Relaxed surfaces of NaBe2As2 (I4/mmm)

Miller indices refer to the conventional cell with roughly a = 3.6 Å, c = 13.4 Å. A slab's termination, or an adsorbate's site, needn't be the most stable one. Unless it was free, the lattice is the bulk crystal's, which may come from another functional.

A (001) slab (8 As, 8 Be and 4 Na atoms), relaxed in r2SCAN+rVV10:
20
Lattice="4.9677 0 0 0 4.9677 0 0 0 28.718" pbc="T T F"
Na 0 0 8.008
As 2.484 0 9.428
As 0 2.484 9.428
Be 1.248 1.248 10.888
Be 3.719 1.248 10.888
Be 1.248 3.719 10.888
Be 3.719 3.719 10.888
As 0 0 12.353
As 2.484 2.484 12.363
Na 2.484 0 14.359
Na 0 2.484 14.359
As 0 0 16.355
As 2.484 2.484 16.365
Be 1.235 1.235 17.83
Be 3.732 1.235 17.83
Be 1.235 3.732 17.83
Be 3.732 3.732 17.83
As 2.484 0 19.29
As 0 2.484 19.29
Na 2.484 2.484 20.71

A (001) slab (4 As, 4 Be and 2 Na atoms), relaxed in r2SCAN+rVV10 with the first 4 atoms held:
10
Lattice="3.5127 0 0 0 3.5127 0 0 0 26.7122" pbc="T T F"
Na 0 0 12.353
As 1.756 1.756 14.359
Be 1.756 0 15.828
Be 0 1.756 15.828
As 0 0 7.377
Be 1.756 0 8.927
Be 0 1.756 8.927
As 1.756 1.756 10.432
As 0 0 17.247
Na 1.756 1.756 18.578
